Relaxed surfaces of Bi2ZrO5 (Pnma)

Miller indices refer to the conventional cell with roughly a = 10.0 Å, b = 6.9 Å, c = 6.3 Å. A slab's termination, or an adsorbate's site, needn't be the most stable one. Unless it was free, the lattice is the bulk crystal's, which may come from another functional.

A (001) slab with OH added as an adsorbate (16 Bi, 1 H, 41 O and 8 Zr atoms, net moment 0.2 μB), relaxed in r2SCAN with the first 32 atoms held:
66
Lattice="6.846 0 0 0 9.9429 0 0 0 26.468" pbc="T T F"
O 5.135 8.055 6.245
O 0.089 0.697 6.447
O 3.334 0.697 6.447
O 1.712 8.073 6.51
O 5.135 4.825 6.978
Zr 5.135 0.093 7.118
Bi 3.456 7.021 7.257
Bi 6.813 7.021 7.257
Bi 3.47 3.407 7.36
Bi 6.799 3.407 7.36
Zr 1.712 0.142 7.544
O 1.712 4.872 7.752
O 5.135 1.925 8.218
O 1.712 2.052 8.363
O 3.638 8.915 8.364
O 6.631 8.915 8.364
O 3.611 4.099 9.43
O 6.658 4.099 9.43
O 1.712 6.971 9.366
O 5.135 6.821 9.619
O 1.712 9.855 9.91
Zr 1.712 4.951 9.998
Bi 0.029 1.715 10.446
Bi 3.394 1.715 10.446
Bi 0.013 8.226 10.444
Bi 3.41 8.226 10.444
Zr 5.135 4.98 10.808
O 5.135 9.899 10.895
O 1.712 3.056 11.218
O 5.135 2.889 11.401
O 0.199 5.728 11.407
O 3.224 5.728 11.407
O 0.228 0.709 12.498
O 5.094 7.863 12.528
O 3.244 0.752 12.555
O 1.756 8.017 12.729
O 5.095 4.948 13.045
Zr 5.159 9.94 13.156
Bi 0.206 3.257 13.489
Bi 0.213 6.667 13.527
Bi 3.576 6.656 13.529
Bi 3.636 3.208 13.647
O 1.631 4.941 14.032
Zr 1.744 9.922 13.951
O 5.222 1.837 14.305
O 3.63 9.082 14.545
O 6.681 9.092 14.524
O 1.604 1.989 14.571
O 3.678 4.173 15.546
O 6.615 3.942 15.568
O 1.647 7.064 15.581
O 5.136 6.952 15.771
O 1.736 9.876 16.212
Zr 1.737 5.082 16.417
Bi 6.802 2.064 16.639
Bi 6.806 8.341 16.567
Bi 3.462 8.363 16.621
Zr 5.088 5.035 16.858
O 5.129 9.784 16.999
Bi 3.42 1.805 17.118
O 1.687 3.14 17.38
O 0.083 5.707 17.456
O 3.311 5.734 17.536
O 5.132 3.096 17.754
O 2.919 0.848 18.903
H 3.621 0.926 19.559

A (001) slab with OH added as an adsorbate (16 Bi, 1 H, 41 O and 8 Zr atoms, net moment 0.4 μB), relaxed in r2SCAN with the first 32 atoms held:
66
Lattice="6.846 0 0 0 9.9429 0 0 0 26.468" pbc="T T F"
O 5.135 8.055 6.245
O 0.089 0.697 6.447
O 3.334 0.697 6.447
O 1.712 8.073 6.51
O 5.135 4.825 6.978
Zr 5.135 0.093 7.118
Bi 3.456 7.021 7.257
Bi 6.813 7.021 7.257
Bi 3.47 3.407 7.36
Bi 6.799 3.407 7.36
Zr 1.712 0.142 7.544
O 1.712 4.872 7.752
O 5.135 1.925 8.218
O 1.712 2.052 8.363
O 3.638 8.915 8.364
O 6.631 8.915 8.364
O 3.611 4.099 9.43
O 6.658 4.099 9.43
O 1.712 6.971 9.366
O 5.135 6.821 9.619
O 1.712 9.855 9.91
Zr 1.712 4.951 9.998
Bi 0.029 1.715 10.446
Bi 3.394 1.715 10.446
Bi 0.013 8.226 10.444
Bi 3.41 8.226 10.444
Zr 5.135 4.98 10.808
O 5.135 9.899 10.895
O 1.712 3.056 11.218
O 5.135 2.889 11.401
O 0.199 5.728 11.407
O 3.224 5.728 11.407
O 0.277 0.759 12.403
O 5.05 7.877 12.524
O 3.242 0.797 12.561
O 1.797 8.037 12.762
Zr 5.224 0.043 13.107
O 5.003 4.872 13.098
Bi 0.122 3.448 13.533
Bi 3.389 6.631 13.468
Bi 3.621 3.161 13.641
Bi 6.844 6.983 13.853
Zr 1.797 9.897 13.939
O 1.945 4.843 14.114
O 5.364 1.862 14.252
O 6.721 9.11 14.306
O 1.455 1.981 14.598
O 3.721 9.202 14.588
O 1.457 7.053 15.526
O 6.636 4.224 15.568
O 3.793 3.681 15.746
O 5.6 7.113 15.883
O 1.633 0.002 16.227
Zr 1.828 4.941 16.284
Bi 0.255 1.589 16.434
Bi 3.98 8.375 16.644
O 3.436 5.944 16.901
Zr 5.363 5.144 17.045
O 5.699 9.606 17.116
Bi 3.717 2.192 17.246
Bi 0.384 7.968 17.26
O 1.784 3.002 17.392
O 0.463 5.615 17.617
O 4.901 3.585 18.216
O 5.282 7.022 18.402
H 5.297 6.946 19.36

A (001) slab with OH added as an adsorbate (16 Bi, 1 H, 41 O and 8 Zr atoms, net moment 1 μB), relaxed in r2SCAN with the first 32 atoms held:
66
Lattice="6.846 0 0 0 9.9429 0 0 0 26.468" pbc="T T F"
O 5.135 8.055 6.245
O 0.089 0.697 6.447
O 3.334 0.697 6.447
O 1.712 8.073 6.51
O 5.135 4.825 6.978
Zr 5.135 0.093 7.118
Bi 3.456 7.021 7.257
Bi 6.813 7.021 7.257
Bi 3.47 3.407 7.36
Bi 6.799 3.407 7.36
Zr 1.712 0.142 7.544
O 1.712 4.872 7.752
O 5.135 1.925 8.218
O 1.712 2.052 8.363
O 3.638 8.915 8.364
O 6.631 8.915 8.364
O 3.611 4.099 9.43
O 6.658 4.099 9.43
O 1.712 6.971 9.366
O 5.135 6.821 9.619
O 1.712 9.855 9.91
Zr 1.712 4.951 9.998
Bi 0.029 1.715 10.446
Bi 3.394 1.715 10.446
Bi 0.013 8.226 10.444
Bi 3.41 8.226 10.444
Zr 5.135 4.98 10.808
O 5.135 9.899 10.895
O 1.712 3.056 11.218
O 5.135 2.889 11.401
O 0.199 5.728 11.407
O 3.224 5.728 11.407
O 0.263 0.72 12.503
O 3.254 0.761 12.586
O 5.171 7.848 12.556
O 1.744 8.023 12.725
O 5.06 4.907 13.084
Zr 5.198 0.008 13.158
Bi 0.176 3.319 13.542
Bi 3.368 6.642 13.48
Bi 3.663 3.213 13.583
Bi 6.831 6.796 13.585
Zr 1.791 9.863 13.946
O 1.944 4.858 14.106
O 5.319 1.84 14.287
O 6.748 9.004 14.475
O 3.667 9.116 14.571
O 1.533 1.952 14.668
O 1.653 7.053 15.51
O 6.741 4.021 15.624
O 3.87 3.818 15.668
O 5.375 6.96 15.703
Zr 1.88 4.999 16.314
O 1.645 9.939 16.305
Bi 0.386 1.842 16.559
Bi 0.165 8.231 16.673
Bi 3.78 8.201 16.692
Bi 3.871 2.139 16.98
Zr 5.407 5.132 17.045
O 5.434 9.666 16.993
O 3.438 5.835 17.212
O 1.962 3.022 17.411
O 0.456 5.631 17.54
O 5.139 3.389 18.045
O 5.367 7.15 18.262
H 5.449 7.199 19.218

A (001) slab with OH added as an adsorbate (16 Bi, 1 H, 41 O and 8 Zr atoms, net moment 0.7 μB), relaxed in r2SCAN with the first 32 atoms held:
66
Lattice="6.846 0 0 0 9.9429 0 0 0 26.468" pbc="T T F"
O 5.135 8.055 6.245
O 0.089 0.697 6.447
O 3.334 0.697 6.447
O 1.712 8.073 6.51
O 5.135 4.825 6.978
Zr 5.135 0.093 7.118
Bi 3.456 7.021 7.257
Bi 6.813 7.021 7.257
Bi 3.47 3.407 7.36
Bi 6.799 3.407 7.36
Zr 1.712 0.142 7.544
O 1.712 4.872 7.752
O 5.135 1.925 8.218
O 1.712 2.052 8.363
O 3.638 8.915 8.364
O 6.631 8.915 8.364
O 3.611 4.099 9.43
O 6.658 4.099 9.43
O 1.712 6.971 9.366
O 5.135 6.821 9.619
O 1.712 9.855 9.91
Zr 1.712 4.951 9.998
Bi 0.029 1.715 10.446
Bi 3.394 1.715 10.446
Bi 0.013 8.226 10.444
Bi 3.41 8.226 10.444
Zr 5.135 4.98 10.808
O 5.135 9.899 10.895
O 1.712 3.056 11.218
O 5.135 2.889 11.401
O 0.199 5.728 11.407
O 3.224 5.728 11.407
O 0.191 0.724 12.534
O 3.22 0.747 12.542
O 5.079 7.849 12.53
O 1.709 8.016 12.705
O 5.148 4.987 13.041
Zr 5.121 9.922 13.161
Bi 0.145 6.632 13.492
Bi 3.531 6.642 13.497
Bi 0.052 3.196 13.55
Bi 3.479 3.153 13.671
Zr 1.709 9.904 13.939
O 1.493 4.906 14.098
O 5.101 1.8 14.333
O 1.691 2.004 14.529
O 3.584 9.016 14.496
O 6.643 9.123 14.573
O 6.465 3.862 15.607
O 3.562 4.139 15.576
O 1.651 7.067 15.559
O 5.038 6.965 15.789
O 1.808 0 16.177
Zr 1.617 5.049 16.386
Bi 3.328 8.268 16.573
Bi 6.661 8.287 16.6
Bi 6.498 2.088 16.836
Zr 4.958 5.002 16.885
Bi 3.06 1.673 17.105
O 4.944 9.644 17.09
O 1.476 3.124 17.401
O 6.827 5.762 17.37
O 3.186 5.752 17.525
O 5.075 3.207 17.903
O 2.35 0.649 18.797
H 2.623 1.044 19.631

A (001) slab with OH added as an adsorbate (16 Bi, 1 H, 41 O and 8 Zr atoms, net moment 0.7 μB), relaxed in r2SCAN with the first 32 atoms held:
66
Lattice="6.846 0 0 0 9.9429 0 0 0 26.468" pbc="T T F"
O 5.135 8.055 6.245
O 0.089 0.697 6.447
O 3.334 0.697 6.447
O 1.712 8.073 6.51
O 5.135 4.825 6.978
Zr 5.135 0.093 7.118
Bi 3.456 7.021 7.257
Bi 6.813 7.021 7.257
Bi 3.47 3.407 7.36
Bi 6.799 3.407 7.36
Zr 1.712 0.142 7.544
O 1.712 4.872 7.752
O 5.135 1.925 8.218
O 1.712 2.052 8.363
O 3.638 8.915 8.364
O 6.631 8.915 8.364
O 3.611 4.099 9.43
O 6.658 4.099 9.43
O 1.712 6.971 9.366
O 5.135 6.821 9.619
O 1.712 9.855 9.91
Zr 1.712 4.951 9.998
Bi 0.029 1.715 10.446
Bi 3.394 1.715 10.446
Bi 0.013 8.226 10.444
Bi 3.41 8.226 10.444
Zr 5.135 4.98 10.808
O 5.135 9.899 10.895
O 1.712 3.056 11.218
O 5.135 2.889 11.401
O 0.199 5.728 11.407
O 3.224 5.728 11.407
O 0.249 0.815 12.488
O 5.159 7.83 12.539
O 3.261 0.855 12.568
O 1.786 8.097 12.695
O 5.084 5.051 13.03
Zr 5.179 0.002 13.137
Bi 0.048 3.173 13.45
Bi 3.37 6.573 13.502
Bi 6.675 6.703 13.618
Bi 3.466 3.036 13.948
Zr 1.713 9.869 13.904
O 5.399 1.819 14.308
O 2.097 4.914 14.343
O 6.668 9.033 14.425
O 3.687 9.231 14.494
O 1.575 1.998 14.563
O 5.04 6.543 15.301
O 6.64 4.002 15.54
O 1.726 7.121 15.708
O 3.694 3.593 16.055
O 1.738 9.804 16.137
Zr 1.818 5.077 16.464
Bi 3.576 8.822 16.63
Bi 6.779 2.121 16.653
Zr 5.201 5.136 16.786
Bi 0.332 8.233 16.807
O 4.386 0.778 17.208
O 0.114 5.944 17.424
O 1.498 3.265 17.513
O 3.406 5.657 17.573
O 5.528 3.372 17.972
Bi 3.565 2.483 18.062
O 1.862 8.398 18.386
H 2.036 7.532 18.779

A (001) slab with OH added as an adsorbate (16 Bi, 1 H, 41 O and 8 Zr atoms, net moment 1 μB), relaxed in r2SCAN with the first 32 atoms held:
66
Lattice="6.846 0 0 0 9.9429 0 0 0 26.468" pbc="T T F"
O 5.135 8.055 6.245
O 0.089 0.697 6.447
O 3.334 0.697 6.447
O 1.712 8.073 6.51
O 5.135 4.825 6.978
Zr 5.135 0.093 7.118
Bi 3.456 7.021 7.257
Bi 6.813 7.021 7.257
Bi 3.47 3.407 7.36
Bi 6.799 3.407 7.36
Zr 1.712 0.142 7.544
O 1.712 4.872 7.752
O 5.135 1.925 8.218
O 1.712 2.052 8.363
O 3.638 8.915 8.364
O 6.631 8.915 8.364
O 3.611 4.099 9.43
O 6.658 4.099 9.43
O 1.712 6.971 9.366
O 5.135 6.821 9.619
O 1.712 9.855 9.91
Zr 1.712 4.951 9.998
Bi 0.029 1.715 10.446
Bi 3.394 1.715 10.446
Bi 0.013 8.226 10.444
Bi 3.41 8.226 10.444
Zr 5.135 4.98 10.808
O 5.135 9.899 10.895
O 1.712 3.056 11.218
O 5.135 2.889 11.401
O 0.199 5.728 11.407
O 3.224 5.728 11.407
O 5.037 7.886 12.55
O 0.167 0.747 12.577
O 3.194 0.76 12.56
O 1.729 8.027 12.753
O 5.113 4.932 13.055
Zr 5.095 0.012 13.164
Bi 3.106 3.306 13.509
Bi 6.528 3.297 13.538
Bi 0.146 6.685 13.533
Bi 3.521 6.754 13.567
O 1.541 4.849 14.047
Zr 1.653 9.895 13.966
O 5.076 1.814 14.422
O 3.549 9.017 14.54
O 6.59 9.066 14.536
O 1.789 1.974 14.645
O 1.457 6.999 15.526
O 3.418 3.946 15.63
O 6.366 4.008 15.61
O 4.997 6.918 15.813
O 1.646 9.851 16.184
Zr 1.559 5.033 16.33
Bi 6.339 1.999 16.638
Bi 6.712 8.309 16.614
Bi 2.987 1.981 16.657
Bi 3.39 8.367 16.651
Zr 4.903 5.046 17.007
O 4.998 9.763 17.006
O 1.374 3.1 17.393
O 3.048 5.73 17.444
O 6.819 5.764 17.471
O 4.905 3.067 17.738
O 5.313 5.756 19.015
H 5.951 5.243 19.528

A (001) slab (16 Bi, 40 O and 8 Zr atoms), relaxed in r2SCAN with the first 32 atoms held:
64
Lattice="6.846 0 0 0 9.9429 0 0 0 26.468" pbc="T T F"
O 5.135 8.055 6.245
O 0.089 0.697 6.447
O 3.334 0.697 6.447
O 1.712 8.073 6.51
O 5.135 4.825 6.978
Zr 5.135 0.093 7.118
Bi 3.456 7.021 7.257
Bi 6.813 7.021 7.257
Bi 3.47 3.407 7.36
Bi 6.799 3.407 7.36
Zr 1.712 0.142 7.544
O 1.712 4.872 7.752
O 5.135 1.925 8.218
O 1.712 2.052 8.363
O 3.638 8.915 8.364
O 6.631 8.915 8.364
O 3.611 4.099 9.43
O 6.658 4.099 9.43
O 1.712 6.971 9.366
O 5.135 6.821 9.619
O 1.712 9.855 9.91
Zr 1.712 4.951 9.998
Bi 0.029 1.715 10.446
Bi 3.394 1.715 10.446
Bi 0.013 8.226 10.444
Bi 3.41 8.226 10.444
Zr 5.135 4.98 10.808
O 5.135 9.899 10.895
O 1.712 3.056 11.218
O 5.135 2.889 11.401
O 0.199 5.728 11.407
O 3.224 5.728 11.407
O 0.244 0.766 12.511
O 3.256 0.809 12.596
O 5.221 7.863 12.583
O 1.754 8.126 12.714
Zr 5.166 0.002 13.129
O 5.122 5.034 13.07
Bi 0.023 3.153 13.47
Bi 3.328 6.592 13.495
Bi 6.697 6.605 13.522
Zr 1.703 9.855 13.887
Bi 3.437 3.041 13.988
O 5.388 1.805 14.299
O 2.118 4.885 14.415
O 1.57 1.955 14.605
O 6.66 9.095 14.551
O 3.666 9.222 14.568
O 5.354 6.712 15.508
O 6.642 3.976 15.555
O 1.69 7.14 15.758
O 3.752 3.537 16.083
O 1.671 9.797 16.343
Zr 1.845 5.077 16.532
Bi 0.044 8.157 16.533
Bi 3.487 8.786 16.616
Bi 0.002 2.076 16.654
Zr 5.293 5.082 16.836
O 4.453 0.672 17.191
O 1.545 3.23 17.516
O 3.475 5.673 17.531
O 0.174 5.856 17.534
Bi 3.623 2.401 18.023
O 5.567 3.317 18.018

A (001) slab (16 Bi, 40 O and 8 Zr atoms), relaxed in HSE06+D4 with the first 32 atoms held:
64
Lattice="6.846 0 0 0 9.9429 0 0 0 26.468" pbc="T T F"
O 5.135 8.055 6.245
O 0.089 0.697 6.447
O 3.334 0.697 6.447
O 1.712 8.073 6.51
O 5.135 4.825 6.978
Zr 5.135 0.093 7.118
Bi 3.456 7.021 7.257
Bi 6.813 7.021 7.257
Bi 3.47 3.407 7.36
Bi 6.799 3.407 7.36
Zr 1.712 0.142 7.544
O 1.712 4.872 7.752
O 5.135 1.925 8.218
O 1.712 2.052 8.363
O 3.638 8.915 8.364
O 6.631 8.915 8.364
O 3.611 4.099 9.43
O 6.658 4.099 9.43
O 1.712 6.971 9.366
O 5.135 6.821 9.619
O 1.712 9.855 9.91
Zr 1.712 4.951 9.998
Bi 0.029 1.715 10.446
Bi 3.394 1.715 10.446
Bi 0.013 8.226 10.444
Bi 3.41 8.226 10.444
Zr 5.135 4.98 10.808
O 5.135 9.899 10.895
O 1.712 3.056 11.218
O 5.135 2.889 11.401
O 0.199 5.728 11.407
O 3.224 5.728 11.407
O 0.245 0.766 12.476
O 3.256 0.816 12.557
O 5.221 7.864 12.553
O 1.766 8.138 12.676
O 5.121 5.046 13.036
Zr 5.168 0.007 13.091
Bi 0.016 3.155 13.41
Bi 3.312 6.601 13.457
Bi 6.678 6.604 13.479
Zr 1.704 9.865 13.829
Bi 3.429 3.05 13.916
O 5.383 1.819 14.22
O 2.131 4.892 14.359
O 1.569 1.97 14.528
O 6.661 9.104 14.481
O 3.668 9.233 14.495
O 5.365 6.724 15.445
O 6.64 3.985 15.467
O 1.695 7.15 15.686
O 3.791 3.53 15.986
O 1.676 9.796 16.228
Bi 0.054 8.161 16.435
Zr 1.844 5.096 16.452
Bi 3.487 8.812 16.526
Bi 0.015 2.102 16.555
Zr 5.302 5.084 16.738
O 4.434 0.686 17.095
O 1.565 3.239 17.388
O 3.485 5.657 17.422
O 0.178 5.853 17.429
Bi 3.642 2.426 17.9
O 5.582 3.326 17.915

A (001) slab with OH added as an adsorbate (16 Bi, 1 H, 41 O and 8 Zr atoms, net moment 1 μB), relaxed in HSE06+D4 with the first 32 atoms held:
66
Lattice="6.846 0 0 0 9.9429 0 0 0 26.468" pbc="T T F"
O 5.135 8.055 6.245
O 0.089 0.697 6.447
O 3.334 0.697 6.447
O 1.712 8.073 6.51
O 5.135 4.825 6.978
Zr 5.135 0.093 7.118
Bi 3.456 7.021 7.257
Bi 6.813 7.021 7.257
Bi 3.47 3.407 7.36
Bi 6.799 3.407 7.36
Zr 1.712 0.142 7.544
O 1.712 4.872 7.752
O 5.135 1.925 8.218
O 1.712 2.052 8.363
O 3.638 8.915 8.364
O 6.631 8.915 8.364
O 3.611 4.099 9.43
O 6.658 4.099 9.43
O 1.712 6.971 9.366
O 5.135 6.821 9.619
O 1.712 9.855 9.91
Zr 1.712 4.951 9.998
Bi 0.029 1.715 10.446
Bi 3.394 1.715 10.446
Bi 0.013 8.226 10.444
Bi 3.41 8.226 10.444
Zr 5.135 4.98 10.808
O 5.135 9.899 10.895
O 1.712 3.056 11.218
O 5.135 2.889 11.401
O 0.199 5.728 11.407
O 3.224 5.728 11.407
O 0.262 0.814 12.465
O 3.261 0.861 12.547
O 5.129 7.817 12.54
O 1.854 8.063 12.717
O 5.07 5.072 12.992
Zr 5.191 0.005 13.101
Bi 0.056 3.159 13.383
Bi 3.379 6.564 13.454
Bi 6.656 6.681 13.559
Bi 3.473 3.031 13.868
Zr 1.727 9.885 13.86
O 5.397 1.835 14.228
O 2.134 4.956 14.281
O 6.688 9.038 14.346
O 1.581 2.014 14.497
O 3.708 9.277 14.456
O 4.963 6.544 15.2
O 6.643 4.025 15.443
O 1.756 7.146 15.661
O 3.711 3.592 15.957
O 1.743 9.817 16.053
Zr 1.815 5.113 16.383
Bi 6.79 2.165 16.563
Bi 3.584 8.859 16.551
Zr 5.192 5.14 16.68
Bi 0.349 8.256 16.708
O 4.371 0.806 17.113
O 0.091 5.966 17.287
O 1.5 3.299 17.398
O 3.409 5.633 17.482
Bi 3.571 2.521 17.935
O 5.534 3.396 17.859
O 1.829 8.433 18.307
H 1.993 7.581 18.726

A (001) slab with CO added as an adsorbate (16 Bi, 1 C, 41 O and 8 Zr atoms), relaxed in r2SCAN with the first 32 atoms held:
66
Lattice="6.846 0 0 0 9.9429 0 0 0 26.468" pbc="T T F"
O 5.135 8.055 6.245
O 0.089 0.697 6.447
O 3.334 0.697 6.447
O 1.712 8.073 6.51
O 5.135 4.825 6.978
Zr 5.135 0.093 7.118
Bi 3.456 7.021 7.257
Bi 6.813 7.021 7.257
Bi 3.47 3.407 7.36
Bi 6.799 3.407 7.36
Zr 1.712 0.142 7.544
O 1.712 4.872 7.752
O 5.135 1.925 8.218
O 1.712 2.052 8.363
O 3.638 8.915 8.364
O 6.631 8.915 8.364
O 3.611 4.099 9.43
O 6.658 4.099 9.43
O 1.712 6.971 9.366
O 5.135 6.821 9.619
O 1.712 9.855 9.91
Zr 1.712 4.951 9.998
Bi 0.029 1.715 10.446
Bi 3.394 1.715 10.446
Bi 0.013 8.226 10.444
Bi 3.41 8.226 10.444
Zr 5.135 4.98 10.808
O 5.135 9.899 10.895
O 1.712 3.056 11.218
O 5.135 2.889 11.401
O 0.199 5.728 11.407
O 3.224 5.728 11.407
O 5.157 7.879 12.549
O 0.198 0.745 12.566
O 3.224 0.748 12.556
O 1.666 8.034 12.764
O 5.164 4.939 13.053
Zr 5.122 9.938 13.157
Bi 3.192 3.272 13.544
Bi 6.645 3.299 13.518
Bi 3.201 6.657 13.536
Bi 6.675 6.697 13.546
O 1.739 4.902 14.015
Zr 1.687 9.896 13.952
O 5.228 1.816 14.444
O 6.624 9.051 14.537
O 3.599 9.105 14.553
O 1.825 1.963 14.65
O 6.528 4.096 15.531
O 3.537 3.909 15.618
O 1.836 7.028 15.619
O 5.046 6.868 15.713
O 1.648 9.785 16.221
Zr 1.611 5.058 16.485
Bi 6.433 1.902 16.591
Bi 3.406 8.283 16.573
Bi 6.764 8.383 16.621
Bi 3.114 2.032 16.718
Zr 5.064 5.029 16.852
O 5.302 9.919 17.048
O 1.549 3.164 17.451
O 0.015 5.696 17.544
O 3.271 5.673 17.542
O 5.008 3.054 17.664
C 1.682 7.432 19.444
O 1.682 6.803 20.376

A (001) slab (16 Bi, 40 O and 8 Zr atoms), relaxed in r2SCAN with the first 32 atoms held:
64
Lattice="6.846 0 0 0 9.9429 0 0 0 26.468" pbc="T T F"
O 5.135 8.055 6.245
O 0.089 0.697 6.447
O 3.334 0.697 6.447
O 1.712 8.073 6.51
O 5.135 4.825 6.978
Zr 5.135 0.093 7.118
Bi 3.456 7.021 7.257
Bi 6.813 7.021 7.257
Bi 3.47 3.407 7.36
Bi 6.799 3.407 7.36
Zr 1.712 0.142 7.544
O 1.712 4.872 7.752
O 5.135 1.925 8.218
O 1.712 2.052 8.363
O 3.638 8.915 8.364
O 6.631 8.915 8.364
O 3.611 4.099 9.43
O 6.658 4.099 9.43
O 1.712 6.971 9.366
O 5.135 6.821 9.619
O 1.712 9.855 9.91
Zr 1.712 4.951 9.998
Bi 0.029 1.715 10.446
Bi 3.394 1.715 10.446
Bi 0.013 8.226 10.444
Bi 3.41 8.226 10.444
Zr 5.135 4.98 10.808
O 5.135 9.899 10.895
O 1.712 3.056 11.218
O 5.135 2.889 11.401
O 0.199 5.728 11.407
O 3.224 5.728 11.407
O 5.158 7.88 12.549
O 0.198 0.744 12.568
O 3.225 0.747 12.558
O 1.666 8.036 12.763
O 5.164 4.939 13.054
Zr 5.122 9.938 13.159
Bi 3.19 3.273 13.542
Bi 6.645 3.299 13.518
Bi 3.2 6.657 13.533
Bi 6.676 6.697 13.544
O 1.739 4.904 14.012
Zr 1.688 9.897 13.954
O 5.226 1.817 14.444
O 6.625 9.049 14.543
O 1.823 1.965 14.65
O 3.601 9.103 14.557
O 6.526 4.096 15.528
O 3.535 3.91 15.615
O 1.834 7.031 15.612
O 5.051 6.886 15.719
O 1.649 9.791 16.221
Zr 1.61 5.063 16.488
Bi 6.431 1.905 16.588
Bi 3.405 8.281 16.573
Bi 6.763 8.387 16.623
Bi 3.114 2.035 16.716
Zr 5.063 5.033 16.85
O 5.295 9.916 17.036
O 1.547 3.164 17.448
O 0.011 5.706 17.533
O 3.273 5.685 17.528
O 5.006 3.054 17.661
